Relaxed point defects in Sc2Hf3Si3 (P63/mcm)

Each is one defect in a periodic cell, named by the atoms that it adds and removes. Nearby atoms may have rearranged, and its site needn't be the most stable one. Unless it was free, the lattice is the bulk crystal's, which may come from another functional.

One Sc vacancy (Hf18Sc11Si18), relaxed in r2SCAN:
47
Lattice="7.8464 0 -5.5396 -3.9232 6.7952 -5.5396 3.9232 6.7952 5.5396" pbc="T T T"
Si 6.304 10.964 -6.965
Si 6.3 2.643 -6.87
Hf 4.888 5.116 -6.908
Si -0.866 6.789 -6.922
Hf 1.983 6.795 -6.92
Hf 4.915 8.502 -6.946
Sc 0 4.53 -5.488
Sc 0.046 9.034 -5.54
Hf 6.875 1.675 -4.171
Si 5.439 4.134 -4.209
Hf 5.86 6.799 -4.171
Si 8.707 6.813 -4.209
Hf 2.953 8.475 -4.159
Si 5.446 9.446 -4.157
Si 1.534 10.946 -4.157
Hf 6.876 11.91 -4.159
Si 1.504 2.649 -4.114
Hf 2.941 5.083 -4.133
Hf -1.949 6.8 -4.133
Si 0.877 6.773 -4.114
Sc 7.846 4.53 -2.977
Sc 3.923 2.265 -2.77
Sc 0 9.06 -2.77
Sc 7.847 9.06 -2.77
Sc 3.923 11.325 -2.77
Sc 0 4.53 -2.563
Hf 0.971 1.675 -1.369
Si 6.343 2.649 -1.425
Hf 4.906 5.083 -1.406
Hf 1.987 6.799 -1.369
Si 6.969 6.773 -1.425
Hf 9.795 6.8 -1.406
Hf 4.893 8.475 -1.38
Si 2.4 9.446 -1.383
Si 6.312 10.946 -1.383
Hf 0.97 11.91 -1.38
Si 2.407 4.134 -1.33
Si -0.861 6.813 -1.33
Sc 7.846 4.53 -0.051
Sc 7.8 9.034 0
Sc 0 9.114 0
Si 1.547 2.643 1.33
Hf 2.958 5.116 1.369
Hf 5.863 6.795 1.38
Si 8.713 6.789 1.383
Hf 2.932 8.502 1.406
Si 1.543 10.964 1.425

One Hf vacancy (Hf17Sc12Si18), relaxed in r2SCAN:
47
Lattice="7.8464 0 -5.5396 -3.9232 6.7952 -5.5396 3.9232 6.7952 5.5396" pbc="T T T"
Si -0.86 6.795 -7.087
Si 6.316 2.656 -6.931
Hf 4.888 5.142 -6.908
Hf 1.986 6.795 -6.92
Hf 4.888 8.449 -6.908
Si 6.316 10.934 -6.931
Sc -0.052 4.615 -5.546
Sc -0.052 8.975 -5.546
Hf 6.88 1.632 -4.156
Si 1.506 2.669 -4.17
Si 5.462 4.139 -4.159
Si 0.963 6.795 -4.152
Si 8.698 6.795 -4.174
Si 5.462 9.452 -4.159
Si 1.506 10.921 -4.17
Hf 6.88 11.959 -4.156
Hf 2.968 5.097 -4.143
Hf 5.875 6.795 -4.095
Hf 2.968 8.494 -4.143
Sc 3.927 2.295 -2.776
Sc 7.847 4.501 -2.763
Sc -0.022 4.612 -2.752
Sc -0.022 8.978 -2.752
Sc 7.847 9.089 -2.763
Sc 3.927 11.295 -2.776
Hf 0.952 1.664 -1.417
Si 6.311 2.641 -1.357
Si 2.398 4.144 -1.397
Hf 4.894 5.095 -1.373
Hf 1.99 6.795 -1.375
Si 6.965 6.795 -1.392
Hf 9.833 6.795 -1.404
Hf 4.894 8.496 -1.373
Si 2.398 9.447 -1.397
Si 6.311 10.95 -1.357
Hf 0.952 11.926 -1.417
Si -0.843 6.795 -1.217
Sc 0.023 4.465 0.01
Sc 7.856 4.542 -0.005
Sc 7.856 9.048 -0.005
Sc 0.023 9.126 0.01
Hf 5.849 6.795 1.322
Si 1.527 2.588 1.411
Hf 2.932 5.094 1.379
Si 8.669 6.795 1.416
Hf 2.932 8.496 1.379
Si 1.527 11.002 1.411

One Si vacancy (Hf18Sc12Si17, net moment 1.3 μB), relaxed in r2SCAN:
47
Lattice="7.8464 0 -5.5396 -3.9232 6.7952 -5.5396 3.9232 6.7952 5.5396" pbc="T T T"
Hf 2 6.795 -7.018
Si 6.322 2.651 -6.944
Hf 4.9 5.102 -6.928
Si -0.87 6.795 -6.947
Hf 4.9 8.489 -6.928
Si 6.322 10.939 -6.944
Sc 3.921 2.27 -5.542
Sc 7.843 4.516 -5.542
Sc 0.008 4.575 -5.541
Sc 0.008 9.016 -5.541
Sc 7.843 9.075 -5.542
Sc 3.921 11.32 -5.542
Hf 6.863 1.709 -4.166
Si 1.521 2.676 -4.16
Si 5.426 4.16 -4.156
Hf 2.919 5.173 -4.151
Hf -2.073 6.795 -4.15
Hf 5.877 6.795 -4.154
Hf 2.919 8.418 -4.151
Si 5.426 9.43 -4.156
Si 1.521 10.915 -4.16
Hf 6.863 11.881 -4.166
Si 8.711 6.795 -4.145
Sc 3.922 2.284 -2.767
Sc 7.835 4.531 -2.77
Sc 0.019 4.579 -2.77
Sc 0.019 9.012 -2.77
Sc 7.835 9.059 -2.77
Sc 3.922 11.306 -2.767
Hf 0.974 1.696 -1.394
Si 6.316 2.635 -1.375
Si 2.4 4.155 -1.377
Hf 4.904 5.101 -1.375
Si -0.867 6.795 -1.365
Si 6.974 6.795 -1.385
Hf 9.821 6.795 -1.385
Hf 4.904 8.489 -1.375
Si 2.4 9.436 -1.377
Si 6.316 10.955 -1.375
Hf 0.974 11.895 -1.394
Hf 2.005 6.795 -1.299
Si 1.538 2.643 1.39
Hf 2.949 5.101 1.39
Hf 5.868 6.795 1.378
Si 8.715 6.795 1.372
Hf 2.949 8.49 1.39
Si 1.538 10.947 1.39
